Relaxed structures from a DFT study of these cases:
- a 2-atom Ir cluster on α-cristobalite SiO2(101) with 4.9 NH2 per nm²
- a single Ir adatom on α-cristobalite SiO2(101) with 4.9 NH2 per nm²
- a 3-atom Ir cluster on α-cristobalite SiO2(101) with 4.9 NH2 per nm²
- a 4-atom Ir cluster on α-cristobalite SiO2(101) with 4.9 NH2 per nm²
- a 5-atom Ir cluster on α-cristobalite SiO2(101) with 4.9 NH2 per nm²
- a 6-atom Ir cluster on α-cristobalite SiO2(101) with 4.9 NH2 per nm²

They can include metastable forms and reference structures, such as a clean host or a free molecule. Learned potentials proposed many of the starting structures, and made any amorphous part.

A slab (H24Ir5N8O56Si32, net moment 5 μB), relaxed in rev-vdW-DF2 with the first 40 atoms held:
125
Lattice="12.8567 0 0 -2.0524 12.6918 0 0 0 27.6" pbc="T T F"
H 7.08 2.814 2
H 3.353 5.987 2
H -0.375 9.16 2
H 8.755 12.333 2
H 1.73 0.184 2.474
H 10.859 3.357 2.474
H 7.132 6.53 2.474
H 3.405 9.703 2.474
O 5.86 1.102 3.332
O 2.133 4.275 3.332
O 11.262 7.448 3.332
O 7.535 10.621 3.332
Si 6.589 2.542 3.355
Si 2.862 5.715 3.355
Si -0.866 8.888 3.355
Si 8.264 12.061 3.355
Si 2.254 0.294 3.843
O 9.267 0.518 3.774
Si 11.383 3.467 3.843
O 5.539 3.691 3.774
Si 7.656 6.64 3.843
O 1.812 6.864 3.774
Si 3.929 9.813 3.843
O 10.941 10.037 3.774
O 0 2.816 3.898
O 9.129 5.989 3.898
O 5.402 9.162 3.898
O 1.675 12.335 3.898
Si 5.232 0.017 4.345
O 2.383 1.84 4.29
Si 1.505 3.19 4.345
O 11.512 5.013 4.29
Si 10.634 6.363 4.345
O 7.785 8.186 4.29
Si 6.907 9.536 4.345
O 4.058 11.359 4.29
O 7.806 2.578 4.414
O 4.078 5.75 4.414
O 0.351 8.923 4.414
O 9.48 12.096 4.414
Si 9.105 1.72 4.862
O 10.419 2.672 4.892
Si 5.38 4.892 4.853
O 6.689 5.85 4.894
Si 1.649 8.061 4.871
O 2.962 9.018 4.891
Si 10.782 11.232 4.878
O -0.766 12.195 4.891
O 5.237 0.654 5.847
O 10.696 7.017 5.829
O 1.536 3.803 5.856
O 6.919 10.141 5.857
O 5.169 4.277 6.339
O 8.858 1.156 6.36
O 1.431 7.471 6.37
O 10.611 10.646 6.388
Si 4.684 0.311 7.331
Si 0.969 3.509 7.348
O 9.41 5.253 7.294
Si 10.109 6.725 7.309
Si 6.338 9.872 7.35
O 1.926 11.542 7.323
O 0.277 2.046 7.378
O 5.547 8.451 7.39
O 9.022 7.873 7.677
O 10.996 0.601 7.826
Si 9.524 1.272 7.841
O 3.598 1.435 7.807
Si 5.835 4.434 7.811
O -0.105 4.655 7.756
O 5.298 11.051 7.75
O 7.313 3.785 7.862
Si 2.033 7.582 7.881
Si -1.677 10.766 7.916
O 3.505 6.894 7.952
O -0.201 10.095 8.061
O 9.704 2.82 8.333
O 5.962 5.981 8.271
O 5.885 0.367 8.421
Si 12.465 0.981 8.426
O 2.198 3.59 8.43
Si 8.807 4.176 8.369
O 11.312 6.793 8.404
Si 5.018 7.302 8.417
O 2.2 9.129 8.368
O 7.549 9.898 8.436
Si 1.327 10.514 8.443
O -1.543 12.314 8.398
Si 3.489 2.693 8.823
O 4.838 3.612 8.809
O 8.576 0.442 8.853
Si -0.291 5.846 8.856
O 1.036 6.798 8.901
Si 8.851 9.007 8.851
O 10.178 9.953 8.91
Si 5.173 12.257 8.857
N 12.417 1.612 10.025
N 8.918 4.917 9.966
H 8.675 5.925 9.983
N 1.424 11.273 9.975
N 5.191 7.784 10.059
H 11.506 1.963 10.349
H 9.906 4.863 10.288
N -0.682 5.105 10.349
H 2.224 11.851 10.25
N 8.597 8.246 10.363
H 4.517 8.45 10.435
N 3.467 2.192 10.502
H -0.312 4.165 10.512
H 4.227 10.828 10.501
N 4.973 11.531 10.453
H -0.089 0.98 10.747
H 3.32 1.188 10.657
H 5.285 7.004 10.716
H 7.623 8.166 10.663
H 1.017 10.826 10.794
H 5.839 11.099 10.801
H 2.831 2.706 11.116
Ir 5.589 2.751 11.061
H 9.202 8.473 11.148
H -0.653 5.65 11.209
Ir 7.737 3.824 11.399
Ir 6.651 0.576 11.677
Ir 8.749 1.749 12.117
Ir 6.616 2.533 13.265

A slab (H24Ir6N8O56Si32, net moment 2 μB), relaxed in r2SCAN+rVV10 with the first 40 atoms held:
126
Lattice="12.8567 0 0 -2.0524 12.6918 0 0 0 27.6" pbc="T T F"
H 7.08 2.814 2
H 3.353 5.987 2
H -0.375 9.16 2
H 8.755 12.333 2
H 1.73 0.184 2.474
H 10.859 3.357 2.474
H 7.132 6.53 2.474
H 3.405 9.703 2.474
O 5.86 1.102 3.332
O 2.133 4.275 3.332
O 11.262 7.448 3.332
O 7.535 10.621 3.332
Si 6.589 2.542 3.355
Si 2.862 5.715 3.355
Si -0.866 8.888 3.355
Si 8.264 12.061 3.355
Si 2.254 0.294 3.843
O 9.267 0.518 3.774
Si 11.383 3.467 3.843
O 5.539 3.691 3.774
Si 7.656 6.64 3.843
O 1.812 6.864 3.774
Si 3.929 9.813 3.843
O 10.941 10.037 3.774
O 0 2.816 3.898
O 9.129 5.989 3.898
O 5.402 9.162 3.898
O 1.675 12.335 3.898
Si 5.232 0.017 4.345
O 2.383 1.84 4.29
Si 1.505 3.19 4.345
O 11.512 5.013 4.29
Si 10.634 6.363 4.345
O 7.785 8.186 4.29
Si 6.907 9.536 4.345
O 4.058 11.359 4.29
O 7.806 2.578 4.414
O 4.078 5.75 4.414
O 0.351 8.923 4.414
O 9.48 12.096 4.414
Si 5.38 4.897 4.832
Si 1.65 8.062 4.837
Si 9.102 1.719 4.85
O 10.407 2.673 4.867
O 6.683 5.85 4.86
O 2.948 9.022 4.863
Si 10.78 11.24 4.851
O -0.773 12.195 4.864
O 6.971 10.191 5.824
O 5.215 0.626 5.854
O 1.534 3.786 5.851
O 10.653 6.944 5.854
O 8.887 1.146 6.344
O 5.182 4.282 6.294
O 1.443 7.409 6.292
O 10.605 10.671 6.352
O 5.501 8.52 7.169
Si 4.625 0.39 7.338
O 0.092 2.153 7.326
Si 0.896 3.554 7.313
Si 10.035 6.75 7.329
Si 6.312 9.913 7.268
O 9.244 5.342 7.425
O 1.73 11.699 7.36
O 9.038 7.975 7.635
O -0.117 4.761 7.662
O 5.301 11.112 7.651
O 3.63 1.581 7.795
Si 5.744 4.54 7.788
Si 2.019 7.644 7.782
Si 9.439 1.295 7.857
O 7.185 3.82 7.922
O 3.479 6.986 7.932
Si 11.097 10.848 7.881
O 10.902 0.629 7.98
O 2.148 9.236 8.022
O 5.917 6.126 8.051
O -0.306 10.17 8.104
O 9.577 2.852 8.295
Si 4.993 7.437 8.267
O -1.613 12.399 8.317
O 5.8 0.326 8.448
Si 12.412 1.065 8.401
Si 8.676 4.188 8.4
O 11.211 6.758 8.443
O 7.428 9.821 8.441
Si 1.244 10.519 8.353
O 2.043 3.563 8.461
O 4.663 3.82 8.717
Si 3.428 2.819 8.827
Si -0.322 5.903 8.792
O 0.96 6.908 8.761
Si 8.812 9.06 8.829
O 10.045 10.111 8.848
Si 5.113 12.211 8.836
O 8.413 0.552 8.857
N 5.086 8.253 9.826
H 5.6 9.134 9.852
N -0.261 1.726 9.961
N 1.446 11.089 10.021
H 12.28 2.679 10.108
N 8.733 4.689 10.082
H 2.186 11.79 10.115
H 8.869 5.695 10.204
H 4.135 8.439 10.223
N -0.517 5.185 10.332
N 8.752 8.327 10.354
H 0.582 11.496 10.385
N 5.006 11.481 10.354
N 3.318 2.274 10.495
H 9.478 4.224 10.595
H 4.261 10.842 10.631
H 3.758 1.375 10.67
H 12.334 1.157 10.754
H 2.354 2.21 10.817
H 0.347 4.876 10.776
H 7.871 8.109 10.82
H 11.859 5.763 11.011
Ir 2.01 7.151 11.024
H 9.448 8.59 11.036
Ir 5.838 6.723 11.102
Ir 6.75 4.6 11.213
Ir 1.919 9.427 11.228
H 5.461 11.886 11.157
Ir 4.622 3.754 11.69
Ir 3.779 5.936 11.814

A slab (H24Ir6N8O56Si32, net moment 4 μB), relaxed in r2SCAN+rVV10 with the first 40 atoms held:
126
Lattice="12.8567 0 0 -2.0524 12.6918 0 0 0 27.6" pbc="T T F"
H 7.08 2.814 2
H 3.353 5.987 2
H -0.375 9.16 2
H 8.755 12.333 2
H 1.73 0.184 2.474
H 10.859 3.357 2.474
H 7.132 6.53 2.474
H 3.405 9.703 2.474
O 5.86 1.102 3.332
O 2.133 4.275 3.332
O 11.262 7.448 3.332
O 7.535 10.621 3.332
Si 6.589 2.542 3.355
Si 2.862 5.715 3.355
Si -0.866 8.888 3.355
Si 8.264 12.061 3.355
Si 2.254 0.294 3.843
O 9.267 0.518 3.774
Si 11.383 3.467 3.843
O 5.539 3.691 3.774
Si 7.656 6.64 3.843
O 1.812 6.864 3.774
Si 3.929 9.813 3.843
O 10.941 10.037 3.774
O 0 2.816 3.898
O 9.129 5.989 3.898
O 5.402 9.162 3.898
O 1.675 12.335 3.898
Si 5.232 0.017 4.345
O 2.383 1.84 4.29
Si 1.505 3.19 4.345
O 11.512 5.013 4.29
Si 10.634 6.363 4.345
O 7.785 8.186 4.29
Si 6.907 9.536 4.345
O 4.058 11.359 4.29
O 7.806 2.578 4.414
O 4.078 5.75 4.414
O 0.351 8.923 4.414
O 9.48 12.096 4.414
Si 9.105 1.718 4.849
Si 1.65 8.069 4.835
Si 10.782 11.238 4.846
O 10.406 2.677 4.866
Si 5.381 4.891 4.859
O 6.679 5.853 4.865
O 2.954 9.021 4.867
O -0.774 12.196 4.863
O 5.286 0.635 5.831
O 1.496 3.809 5.844
O 10.603 7.017 5.824
O 6.924 10.195 5.817
O 8.917 1.113 6.334
O 1.433 7.477 6.315
O 10.619 10.622 6.326
O 5.239 4.312 6.364
Si 4.725 0.347 7.311
Si 10.156 6.69 7.337
O 5.773 8.391 7.31
Si 6.42 9.868 7.309
O 1.964 11.582 7.328
O 0.228 2.084 7.362
Si 0.994 3.502 7.353
O 9.457 5.236 7.372
O 3.664 1.492 7.693
O 3.634 6.958 7.701
Si 9.544 1.21 7.823
Si 2.154 7.583 7.753
Si -1.616 10.776 7.814
O 5.323 10.949 7.793
O 11.02 0.563 7.882
Si 5.839 4.413 7.869
O -0.049 4.625 7.872
O 9.085 7.771 7.9
O -0.145 10.111 7.889
O 7.331 3.803 7.97
O 2.27 9.126 8.24
O -1.459 12.323 8.227
O 9.669 2.746 8.309
O 11.455 6.781 8.277
Si 5.088 7.329 8.322
O 7.673 9.97 8.317
Si 1.362 10.456 8.325
O 5.946 0.403 8.372
Si 12.525 0.951 8.378
O 2.251 3.545 8.364
Si 8.861 4.144 8.411
O 5.934 5.952 8.372
O 8.554 0.403 8.818
Si 3.526 2.656 8.823
Si -0.143 5.94 8.814
O 1.264 6.722 8.777
Si 8.932 9.088 8.823
O 10.234 10.01 8.803
Si 5.159 12.191 8.823
O 4.865 3.573 8.852
N 5.08 8.006 9.889
N -0.17 1.453 9.996
N 9.124 4.738 9.985
H 4.545 8.859 10.004
N 1.503 11.046 9.975
H 1.165 12.009 10.067
H 9.067 5.721 10.213
H 2.498 11.067 10.233
H 12.104 2.207 10.333
N 3.286 1.955 10.352
H 7.94 7.757 10.449
N 4.758 11.562 10.365
N -0.414 5.632 10.503
N 8.519 8.595 10.457
H 2.324 1.781 10.621
H 12.701 0.696 10.68
H 11.507 5.295 10.725
H 4.862 7.388 10.659
H 8.879 4.182 10.791
H 5.431 10.949 10.806
H 7.951 9.305 10.92
H 0.272 5.067 10.995
H 3.824 2.277 11.141
H 4.454 12.237 11.055
Ir -0.256 7.719 11.278
Ir 0.441 9.965 11.513
Ir 10.246 8.389 11.738
Ir 10.968 10.658 11.971
Ir -1.162 7.74 13.545
Ir -0.418 9.946 13.758

A slab (H24Ir6N8O56Si32, net moment 4 μB), relaxed in r2SCAN+rVV10 with the first 40 atoms held:
126
Lattice="12.8567 0 0 -2.0524 12.6918 0 0 0 27.6" pbc="T T F"
H 7.08 2.814 2
H 3.353 5.987 2
H -0.375 9.16 2
H 8.755 12.333 2
H 1.73 0.184 2.474
H 10.859 3.357 2.474
H 7.132 6.53 2.474
H 3.405 9.703 2.474
O 5.86 1.102 3.332
O 2.133 4.275 3.332
O 11.262 7.448 3.332
O 7.535 10.621 3.332
Si 6.589 2.542 3.355
Si 2.862 5.715 3.355
Si -0.866 8.888 3.355
Si 8.264 12.061 3.355
Si 2.254 0.294 3.843
O 9.267 0.518 3.774
Si 11.383 3.467 3.843
O 5.539 3.691 3.774
Si 7.656 6.64 3.843
O 1.812 6.864 3.774
Si 3.929 9.813 3.843
O 10.941 10.037 3.774
O 0 2.816 3.898
O 9.129 5.989 3.898
O 5.402 9.162 3.898
O 1.675 12.335 3.898
Si 5.232 0.017 4.345
O 2.383 1.84 4.29
Si 1.505 3.19 4.345
O 11.512 5.013 4.29
Si 10.634 6.363 4.345
O 7.785 8.186 4.29
Si 6.907 9.536 4.345
O 4.058 11.359 4.29
O 7.806 2.578 4.414
O 4.078 5.75 4.414
O 0.351 8.923 4.414
O 9.48 12.096 4.414
Si 9.104 1.72 4.844
Si 5.376 4.893 4.846
Si 10.777 11.239 4.847
O 10.409 2.671 4.866
O 6.68 5.846 4.864
Si 1.65 8.065 4.856
O 2.953 9.022 4.865
O -0.774 12.192 4.865
O 5.25 0.628 5.846
O 1.559 3.805 5.834
O 10.637 6.998 5.833
O 6.979 10.174 5.82
O 8.894 1.127 6.332
O 5.155 4.308 6.33
O 10.554 10.678 6.34
O 1.471 7.5 6.361
Si 4.633 0.392 7.316
O 0.127 2.171 7.308
Si 0.917 3.588 7.292
O 9.21 5.38 7.321
Si 10.039 6.767 7.317
O 5.59 8.503 7.282
Si 6.363 9.922 7.281
O 1.781 11.682 7.336
O -0.1 4.796 7.596
O 5.34 11.142 7.582
O 3.644 1.604 7.706
O 9.052 7.973 7.73
Si 9.459 1.357 7.828
Si 5.729 4.506 7.83
Si -1.737 10.844 7.845
Si 1.999 7.668 7.884
O -0.276 10.174 7.95
O 10.915 0.681 7.966
O 7.184 3.825 7.954
O 3.483 7.058 8.056
O 9.598 2.918 8.188
O 5.879 6.069 8.213
Si 12.434 1.053 8.342
O 2.092 9.221 8.329
O -1.579 12.411 8.256
O 5.812 0.382 8.432
O 2.079 3.595 8.422
Si 8.696 4.257 8.374
O 11.247 6.753 8.392
Si 5.024 7.439 8.372
O 7.513 9.983 8.406
Si 1.227 10.585 8.397
Si 5.096 12.228 8.744
O 8.379 0.61 8.81
Si 3.421 2.771 8.809
O 4.69 3.775 8.831
Si -0.302 5.887 8.791
Si 8.823 9.13 8.849
O 1 6.856 8.867
O 10.111 10.113 8.856
N 5.176 8.161 9.918
N -0.224 1.697 9.972
H -0.35 2.717 10.012
N 8.913 4.844 9.955
N 1.397 11.24 9.966
H 4.96 10.324 10.094
H 0.948 12.135 10.131
H 8.414 5.692 10.2
N 4.88 11.341 10.243
H 0.734 1.528 10.294
N 3.134 2.045 10.337
N -0.522 5.074 10.272
H 6.133 8.206 10.269
N 8.479 8.442 10.37
H 11.37 4.929 10.553
H 4.585 7.787 10.649
H 3.935 11.497 10.602
H 3.928 1.548 10.727
H 8.823 4.162 10.709
H 1.185 10.626 10.741
H 9.207 7.853 10.757
Ir 8.841 1.392 10.98
H 2.793 2.672 11.056
H 0.037 5.337 11.069
H 8.264 9.163 11.069
Ir 11.252 0.995 11.447
Ir 6.265 11.899 11.817
Ir 8.642 11.57 12.283
Ir 9.751 1.969 13.095
Ir 7.202 12.542 13.95

A slab (H24Ir6N8O56Si32), relaxed in r2SCAN+rVV10 with the first 40 atoms held:
126
Lattice="12.8567 0 0 -2.0524 12.6918 0 0 0 27.6" pbc="T T F"
H 7.08 2.814 2
H 3.353 5.987 2
H -0.375 9.16 2
H 8.755 12.333 2
H 1.73 0.184 2.474
H 10.859 3.357 2.474
H 7.132 6.53 2.474
H 3.405 9.703 2.474
O 5.86 1.102 3.332
O 2.133 4.275 3.332
O 11.262 7.448 3.332
O 7.535 10.621 3.332
Si 6.589 2.542 3.355
Si 2.862 5.715 3.355
Si -0.866 8.888 3.355
Si 8.264 12.061 3.355
Si 2.254 0.294 3.843
O 9.267 0.518 3.774
Si 11.383 3.467 3.843
O 5.539 3.691 3.774
Si 7.656 6.64 3.843
O 1.812 6.864 3.774
Si 3.929 9.813 3.843
O 10.941 10.037 3.774
O 0 2.816 3.898
O 9.129 5.989 3.898
O 5.402 9.162 3.898
O 1.675 12.335 3.898
Si 5.232 0.017 4.345
O 2.383 1.84 4.29
Si 1.505 3.19 4.345
O 11.512 5.013 4.29
Si 10.634 6.363 4.345
O 7.785 8.186 4.29
Si 6.907 9.536 4.345
O 4.058 11.359 4.29
O 7.806 2.578 4.414
O 4.078 5.75 4.414
O 0.351 8.923 4.414
O 9.48 12.096 4.414
Si 5.38 4.897 4.832
Si 1.65 8.062 4.838
Si 9.102 1.719 4.851
O 10.408 2.673 4.867
O 6.683 5.849 4.86
O 2.948 9.022 4.862
Si 10.78 11.24 4.851
O -0.774 12.195 4.864
O 6.971 10.191 5.824
O 5.215 0.628 5.853
O 1.533 3.786 5.851
O 10.654 6.944 5.853
O 8.887 1.148 6.345
O 5.181 4.28 6.293
O 1.442 7.408 6.293
O 10.604 10.672 6.352
O 5.513 8.508 7.168
Si 4.626 0.382 7.336
O 0.101 2.143 7.325
Si 0.899 3.548 7.313
Si 10.035 6.744 7.328
Si 6.316 9.906 7.268
O 9.251 5.332 7.417
O 1.739 11.687 7.351
O 9.034 7.963 7.64
O -0.121 4.749 7.664
O 5.299 11.1 7.653
O 3.624 1.566 7.8
Si 5.745 4.532 7.787
Si 2.023 7.638 7.783
Si 9.439 1.291 7.858
O 7.188 3.814 7.918
O 3.484 6.981 7.927
Si 11.1 10.841 7.88
O 10.904 0.627 7.976
O 2.152 9.23 8.023
O 5.918 6.116 8.057
O -0.302 10.166 8.097
O 9.575 2.845 8.308
Si 4.998 7.43 8.27
O -1.614 12.391 8.325
O 5.802 0.321 8.445
Si 12.414 1.059 8.401
Si 8.676 4.185 8.399
O 11.211 6.751 8.443
O 7.433 9.82 8.44
Si 1.248 10.513 8.352
O 2.047 3.56 8.458
O 4.67 3.801 8.714
Si 3.428 2.81 8.826
Si -0.323 5.893 8.791
O 0.963 6.895 8.758
Si 8.813 9.053 8.831
O 10.051 10.097 8.847
Si 5.113 12.203 8.835
O 8.416 0.54 8.856
N 5.081 8.261 9.822
H 5.59 9.145 9.848
N -0.263 1.724 9.96
N 1.443 11.104 10.014
H 12.276 2.678 10.104
N 8.726 4.703 10.076
H 2.184 11.804 10.107
H 8.858 5.711 10.188
H 4.128 8.44 10.216
N -0.515 5.177 10.332
N 8.75 8.323 10.357
H 0.578 11.517 10.37
N 5.002 11.476 10.354
N 3.312 2.275 10.498
H 9.473 4.246 10.593
H 4.253 10.84 10.628
H 3.754 1.38 10.682
H 12.329 1.157 10.753
H 2.346 2.212 10.817
H 0.351 4.865 10.77
H 7.867 8.109 10.824
H 11.87 5.758 11.015
Ir 2.009 7.161 11.012
H 9.444 8.587 11.041
Ir 5.838 6.744 11.108
Ir 6.745 4.621 11.215
Ir 1.93 9.435 11.205
H 5.457 11.877 11.159
Ir 4.613 3.771 11.678
Ir 3.767 5.944 11.809

A slab (H24Ir6N8O56Si32, net moment 6 μB), relaxed in r2SCAN+rVV10 with the first 40 atoms held:
126
Lattice="12.8567 0 0 -2.0524 12.6918 0 0 0 27.6" pbc="T T F"
H 7.08 2.814 2
H 3.353 5.987 2
H -0.375 9.16 2
H 8.755 12.333 2
H 1.73 0.184 2.474
H 10.859 3.357 2.474
H 7.132 6.53 2.474
H 3.405 9.703 2.474
O 5.86 1.102 3.332
O 2.133 4.275 3.332
O 11.262 7.448 3.332
O 7.535 10.621 3.332
Si 6.589 2.542 3.355
Si 2.862 5.715 3.355
Si -0.866 8.888 3.355
Si 8.264 12.061 3.355
Si 2.254 0.294 3.843
O 9.267 0.518 3.774
Si 11.383 3.467 3.843
O 5.539 3.691 3.774
Si 7.656 6.64 3.843
O 1.812 6.864 3.774
Si 3.929 9.813 3.843
O 10.941 10.037 3.774
O 0 2.816 3.898
O 9.129 5.989 3.898
O 5.402 9.162 3.898
O 1.675 12.335 3.898
Si 5.232 0.017 4.345
O 2.383 1.84 4.29
Si 1.505 3.19 4.345
O 11.512 5.013 4.29
Si 10.634 6.363 4.345
O 7.785 8.186 4.29
Si 6.907 9.536 4.345
O 4.058 11.359 4.29
O 7.806 2.578 4.414
O 4.078 5.75 4.414
O 0.351 8.923 4.414
O 9.48 12.096 4.414
Si 9.104 1.717 4.85
Si 1.65 8.07 4.834
Si 10.781 11.238 4.846
O 10.406 2.676 4.865
Si 5.38 4.89 4.858
O 6.679 5.852 4.865
O 2.955 9.021 4.867
O -0.773 12.195 4.864
O 5.29 0.631 5.833
O 1.499 3.81 5.844
O 10.596 7.017 5.826
O 6.926 10.196 5.816
O 8.917 1.117 6.336
O 1.435 7.48 6.316
O 10.618 10.624 6.326
O 5.236 4.305 6.361
Si 4.744 0.324 7.315
O 0.254 2.056 7.345
Si 10.169 6.67 7.341
O 5.809 8.365 7.304
Si 6.443 9.848 7.309
O 2.001 11.552 7.328
Si 1.006 3.482 7.35
O 9.485 5.209 7.365
O 3.672 1.454 7.71
O 3.652 6.959 7.677
Si 9.549 1.199 7.824
Si 2.166 7.564 7.75
Si -1.605 10.761 7.811
O 5.338 10.913 7.811
O 11.029 0.558 7.867
O 7.34 3.79 7.95
Si 5.846 4.393 7.863
O -0.047 4.584 7.887
O 9.093 7.729 7.94
O -0.129 10.108 7.865
O -1.459 12.304 8.244
O 9.669 2.73 8.331
O 11.484 6.761 8.262
Si 5.104 7.313 8.313
O 2.27 9.099 8.267
O 7.706 9.95 8.302
Si 1.373 10.439 8.324
O 5.97 0.384 8.37
Si 12.533 0.939 8.368
O 2.268 3.523 8.356
Si 8.865 4.133 8.407
O 5.935 5.929 8.376
O 8.572 0.376 8.817
Si 3.537 2.633 8.825
O 4.881 3.542 8.846
Si -0.126 5.914 8.812
O 1.296 6.669 8.761
Si 8.953 9.068 8.835
O 10.265 9.971 8.799
Si 5.176 12.165 8.828
N 5.087 7.988 9.881
N -0.173 1.465 9.981
N 9.1 4.756 9.974
H 4.543 8.836 9.994
N 1.494 11.048 9.972
H 1.167 12.017 10.047
H 9.063 5.75 10.164
H 2.484 11.06 10.245
H 12.102 2.231 10.293
N 3.287 1.945 10.36
N 4.776 11.539 10.371
N -0.399 5.621 10.503
H 7.85 7.891 10.519
N 8.537 8.644 10.486
H 2.321 1.788 10.625
H 4.866 7.365 10.646
H 12.667 0.717 10.674
H 11.522 5.287 10.73
H 8.815 4.235 10.789
H 5.431 10.887 10.785
H 8.094 9.44 10.949
H 0.288 5.06 10.996
H 3.824 2.269 11.148
H 4.515 12.212 11.08
Ir -0.229 7.724 11.242
Ir 0.418 9.971 11.502
Ir 10.267 8.32 11.745
Ir 10.934 10.601 12.002
Ir -1.096 7.664 13.536
Ir -0.391 9.881 13.769

A slab (H24Ir6N8O56Si32, net moment 2 μB), relaxed in r2SCAN+rVV10 with the first 40 atoms held:
126
Lattice="12.8567 0 0 -2.0524 12.6918 0 0 0 27.6" pbc="T T F"
H 7.08 2.814 2
H 3.353 5.987 2
H -0.375 9.16 2
H 8.755 12.333 2
H 1.73 0.184 2.474
H 10.859 3.357 2.474
H 7.132 6.53 2.474
H 3.405 9.703 2.474
O 5.86 1.102 3.332
O 2.133 4.275 3.332
O 11.262 7.448 3.332
O 7.535 10.621 3.332
Si 6.589 2.542 3.355
Si 2.862 5.715 3.355
Si -0.866 8.888 3.355
Si 8.264 12.061 3.355
Si 2.254 0.294 3.843
O 9.267 0.518 3.774
Si 11.383 3.467 3.843
O 5.539 3.691 3.774
Si 7.656 6.64 3.843
O 1.812 6.864 3.774
Si 3.929 9.813 3.843
O 10.941 10.037 3.774
O 0 2.816 3.898
O 9.129 5.989 3.898
O 5.402 9.162 3.898
O 1.675 12.335 3.898
Si 5.232 0.017 4.345
O 2.383 1.84 4.29
Si 1.505 3.19 4.345
O 11.512 5.013 4.29
Si 10.634 6.363 4.345
O 7.785 8.186 4.29
Si 6.907 9.536 4.345
O 4.058 11.359 4.29
O 7.806 2.578 4.414
O 4.078 5.75 4.414
O 0.351 8.923 4.414
O 9.48 12.096 4.414
Si 9.107 1.721 4.826
O 10.401 2.683 4.866
Si 5.375 4.888 4.856
O 6.679 5.847 4.867
Si 1.65 8.064 4.853
O 2.955 9.019 4.867
Si 10.781 11.24 4.854
O -0.77 12.189 4.862
O 5.291 0.654 5.825
O 1.566 3.883 5.798
O 6.847 10.195 5.825
O 10.62 6.958 5.858
O 8.927 1.052 6.276
O 1.463 7.484 6.349
O 10.607 10.655 6.348
O 5.214 4.293 6.356
O 0.412 2.022 7.174
Si 4.784 0.34 7.32
Si 1.048 3.497 7.276
O 5.77 8.346 7.336
Si 6.412 9.825 7.33
O 2.079 11.56 7.344
O 9.378 5.245 7.439
Si 10.154 6.663 7.375
O 11.166 0.594 7.707
Si 9.69 1.191 7.69
O 3.711 1.451 7.761
O -0.048 4.587 7.756
Si 2.092 7.576 7.837
O -0.089 10.144 7.815
Si -1.564 10.799 7.815
Si 5.797 4.369 7.862
O 3.589 6.954 7.856
O 9.124 7.797 7.901
O 7.278 3.719 7.962
O 5.308 10.836 7.971
O 9.727 2.753 8.082
O 7.726 9.963 8.25
O 6.068 0.428 8.322
Si 12.634 1.027 8.313
O 2.285 3.564 8.311
Si 8.809 4.04 8.345
O -1.431 12.326 8.296
O 5.928 5.904 8.366
O 11.4 6.655 8.392
Si 5.091 7.289 8.362
O 2.212 9.102 8.361
Si 1.396 10.506 8.375
O 8.74 0.277 8.653
Si 3.503 2.646 8.848
O 1.156 6.724 8.841
Si 8.982 9.133 8.808
O 10.363 9.938 8.832
Si 5.248 12.216 8.808
O 4.851 3.555 8.884
Si -0.163 5.781 8.858
N -0.13 1.8 9.801
H -0.253 2.807 9.776
N 5.24 7.942 9.94
N 1.505 11.177 9.929
N 8.899 4.465 10.06
H 4.772 8.826 10.097
H 1.252 12.152 10.059
H 9.494 5.269 10.26
N 3.188 1.993 10.38
H 7.979 4.669 10.449
N -0.392 5.227 10.437
H 7.589 8.236 10.479
N 8.476 8.752 10.453
N 5.207 12.06 10.541
H 2.205 1.831 10.589
H 11.802 4.498 10.7
H 5.022 7.326 10.712
H 1.189 10.638 10.722
Ir 9.317 0.24 10.844
H 9.158 8.278 11.04
H 5.316 11.149 10.973
H 4.461 12.563 11.008
H 0.337 5.318 11.125
H 10.612 12.508 11.143
H 3.682 2.337 11.188
Ir 9.632 2.793 11.233
Ir 11.636 1.046 11.332
Ir 8.183 10.632 11.422
Ir 9.852 1.166 13.027
Ir 9.246 11.915 12.995
